Relaxed structures from a DFT study of a free-standing (10-10) film of 6 cation layers cut from wurtzite (P63mc) AlN; 2×1 cell, with 3 HF taken up on each face per 31 Å² cell

They can include metastable forms, forms that only their symmetry keeps from distorting, and reference structures, such as a clean host or a free molecule. Many lattices were held, and may come from another functional. Learned potentials proposed many of the starting structures, and made any amorphous part.

A film (24 Al, 6 F, 6 H and 24 N atoms), relaxed in r2SCAN+rVV10:
60
Lattice="6.2034 0 0 0 4.9695 0 0 0 33.2" pbc="T T F"
F 1.367 2.375 7.003
H 1.138 3.286 7.019
F 0.057 4.422 7.846
F 3.098 4.383 7.859
H 0.049 2.134 8.514
H 3.044 2.181 8.511
Al 0.001 4.934 9.445
Al 3.095 4.935 9.43
N 6.193 1.846 9.5
N 3.092 1.85 9.484
Al 1.545 2.48 10.337
Al 4.641 2.486 10.325
N 1.548 4.356 10.342
N 4.649 4.361 10.332
N 1.546 1.872 12.122
N 4.646 1.875 12.113
Al 1.547 4.944 12.127
Al 4.648 4.946 12.121
Al 3.098 2.46 13.019
Al 6.197 2.46 13.017
N 3.099 4.357 13.022
N 6.197 4.357 13.021
N 3.099 1.871 14.81
N 6.199 1.871 14.808
Al 3.099 4.944 14.812
Al 6.199 4.944 14.811
Al 1.547 2.459 15.704
Al 4.649 2.46 15.706
N 1.547 4.356 15.706
N 4.649 4.356 15.708
N 1.549 1.872 17.495
N 4.651 1.872 17.497
Al 1.549 4.945 17.497
Al 4.651 4.945 17.499
Al 3.099 2.46 18.392
Al 6.203 2.46 18.392
N 3.099 4.357 18.394
N 6.203 4.357 18.395
N 0.001 1.875 20.182
N 3.1 1.875 20.182
Al 0.002 4.947 20.186
Al 3.101 4.947 20.184
Al 1.551 2.464 21.082
Al 4.652 2.462 21.075
N 1.552 4.362 21.09
N 4.652 4.36 21.081
Al 1.557 0.005 22.878
Al 4.654 0 22.866
N 1.551 1.88 22.871
N 4.652 1.875 22.859
N 0.005 4.334 23.702
N 3.106 4.339 23.718
Al 3.106 2.454 23.772
Al 6.199 2.453 23.757
H 6.147 4.622 24.688
H 3.156 4.669 24.692
F 3.119 1.907 25.344
F 6.149 1.941 25.356
H 5.054 0.807 26.182
F 4.832 4.865 26.197

A film (24 Al, 6 F, 6 H and 24 N atoms), relaxed in r2SCAN+rVV10:
60
Lattice="6.2034 0 0 0 4.9695 0 0 0 33.2" pbc="T T F"
F 1.378 2.394 6.997
H 1.155 3.306 7.013
F 0.068 4.445 7.842
F 3.102 4.406 7.855
H 0.061 2.158 8.509
H 3.054 2.207 8.505
Al 0.013 4.96 9.44
Al 3.106 4.961 9.424
N 0.001 1.871 9.495
N 3.103 1.876 9.479
Al 1.556 2.508 10.331
Al 4.653 2.513 10.319
N 1.56 4.383 10.338
N 4.66 4.388 10.327
Al 1.558 0.005 12.122
Al 4.659 0.007 12.115
N 1.556 1.902 12.116
N 4.656 1.905 12.107
Al 0.003 2.491 13.011
Al 3.108 2.491 13.013
N 0.005 4.388 13.016
N 3.11 4.388 13.016
Al 0.003 0.006 14.806
Al 3.107 0.006 14.806
N 0.003 1.903 14.802
N 3.106 1.903 14.803
Al 1.554 2.491 15.698
Al 4.656 2.491 15.7
N 1.555 4.388 15.7
N 4.657 4.388 15.703
Al 1.554 0.006 17.491
Al 4.656 0.006 17.493
N 1.554 1.903 17.488
N 4.656 1.903 17.491
Al 0.004 2.49 18.385
Al 3.104 2.491 18.385
N 0.004 4.387 18.388
N 3.104 4.387 18.388
Al 0.005 0.006 20.179
Al 3.103 0.006 20.179
N 0.006 1.903 20.175
N 3.103 1.903 20.175
Al 1.554 2.49 21.077
Al 4.656 2.489 21.067
N 1.554 4.388 21.084
N 4.656 4.386 21.074
N 4.656 1.897 22.85
Al 1.554 0.027 22.873
Al 4.655 0.022 22.859
N 1.554 1.902 22.867
N 0.003 4.357 23.705
N 3.104 4.357 23.705
Al 3.111 2.474 23.76
Al 6.2 2.474 23.759
H 3.158 4.67 24.683
H 6.152 4.669 24.684
F 3.155 1.933 25.341
F 6.152 1.934 25.341
H 4.664 0.812 26.203
F 4.659 4.846 26.19

A film (24 Al, 6 F, 6 H and 24 N atoms), relaxed in r2SCAN+rVV10:
60
Lattice="6.2034 0 0 0 4.9695 0 0 0 33.3" pbc="T T F"
F 4.831 2.381 7.012
H 5.055 3.292 7.027
F 3.111 4.392 7.87
F 6.148 4.429 7.857
H 6.156 2.145 8.524
H 3.162 2.191 8.521
Al 3.111 4.946 9.44
N 0.013 1.857 9.51
N 3.113 1.861 9.494
Al 0.002 4.945 9.455
Al 1.564 2.498 10.334
Al 4.661 2.493 10.346
N 1.557 4.373 10.343
N 4.657 4.368 10.353
N 1.56 1.89 12.123
N 4.66 1.887 12.131
Al 1.559 4.961 12.131
Al 4.66 4.96 12.137
Al 0.009 2.477 13.027
Al 3.108 2.477 13.028
N 0.009 4.374 13.031
N 3.108 4.374 13.032
N 0.008 1.89 14.819
N 3.108 1.89 14.819
Al 0.008 4.963 14.821
Al 3.109 4.963 14.822
Al 1.557 2.479 15.716
Al 4.659 2.479 15.715
N 1.558 4.376 15.718
N 4.66 4.376 15.717
N 1.557 1.892 17.506
N 4.659 1.892 17.506
Al 1.557 4.965 17.508
Al 4.659 4.965 17.509
Al 0.006 2.48 18.401
Al 3.107 2.48 18.401
N 0.006 4.377 18.405
N 3.107 4.377 18.405
N 0.007 1.892 20.19
N 3.107 1.892 20.19
Al 0.006 4.965 20.195
Al 3.106 4.965 20.197
Al 1.557 2.48 21.089
Al 4.659 2.479 21.085
N 1.555 4.378 21.1
N 4.658 4.376 21.093
Al 1.551 0.016 22.888
Al 4.659 0.011 22.88
N 1.559 1.891 22.876
N 4.66 1.887 22.868
N 0.004 4.342 23.73
N 3.103 4.35 23.721
Al 0.004 2.456 23.784
Al 3.111 2.462 23.764
H 3.157 4.662 24.7
H 6.169 4.679 24.701
F 0.016 1.838 25.331
F 3.167 1.938 25.362
H 4.18 3.09 26.288
F 4.496 3.973 26.273
